Trigonal Cs3Ga3Sb2AsH3 from first principles

Cs3Ga3Sb2AsH3 was modelled from KGaPH (P3m1; itself a constructed crystal) by replacing K by Cs, then replacing P by Sb, then replacing 33.3% of the Sb by As in an ordered pattern.

Our DFT code relaxed the cell in HSE06, with our DFT code's soft PAW datasets, plane waves to 420 eV, Gaussian smearing of 0.02 eV. A copy was also relaxed with r2SCAN (our DFT code) and the machine-learned potential PET-MAD-S 1.6.

Computing times, on virtual CPUs of a shared AMD EPYC server
Method | k-points | One run
HSE06 (our DFT code) | 4×4×4 | 67 s on 4 CPUs
r2SCAN (our DFT code) | 4×4×4 | 70 s on 1 CPU
MS1 (VASP) | 4×4×4 | not given
LAK (VASP) | 4×4×4 | not given
PBE0-1/3 (our DFT code) | 2×2×2 | 61 s on 1 CPU
PET-MAD-S 1.6 | n/a | under 1 s on 1 CPU
One run is the wall time to compute the 12-atom cell from scratch, at fixed geometry with those k-points, plus any analysis of its bands, orbitals and charges, which differs between methods. Semilocal runs correct the energies, forces and stresses of PBE0-1/3 (our DFT code) for a coarse k-mesh, and a single run's time leaves them out.

Spin-orbit coupling is left out of the properties listed below, though the crystal holds Sb.

Property | HSE06 | r2SCAN | PET-MAD-S 1.6
Band gap (eV) | 1.37 | 1.07 | n/a
Formation energy (eV/atom) | −0.397 | −0.446 | −0.446
Volume per atom (Å³) | 27.23 | 27.06 | 26.78
Bulk modulus (GPa) | n/a | n/a | 29

In HSE06 the gap is direct in this ordered cell. PBE0-1/3 typically makes a semiconductor's gap 1.1 eV too wide. The hybrid PBE0-1/3 in our DFT code disagrees on the band gap, giving 2.61 eV. Local-orbital optB88-vdW in the program CP2K disagrees on the band gap, giving 0.44 eV.

At 0 K, HSE06 finds no imaginary vibration at the zone centre.

data_Cs3Ga3Sb2AsH3
_symmetry_space_group_name_H-M 'R3'
_symmetry_Int_Tables_number 146
_cell_length_a 7.515
_cell_length_b 7.515
_cell_length_c 20.047
_cell_angle_alpha 90
_cell_angle_beta 90
_cell_angle_gamma 120
loop_
_atom_site_label
_atom_site_fract_x
_atom_site_fract_y
_atom_site_fract_z
H1 0.0249 0.6604 0.2604
As1 0 0 0.4674
Sb1 0 0 0.1416
Sb2 0 0 0.8034
Cs1 0.3276 0.0167 0.3253
Ga1 0.0205 0.6638 0.179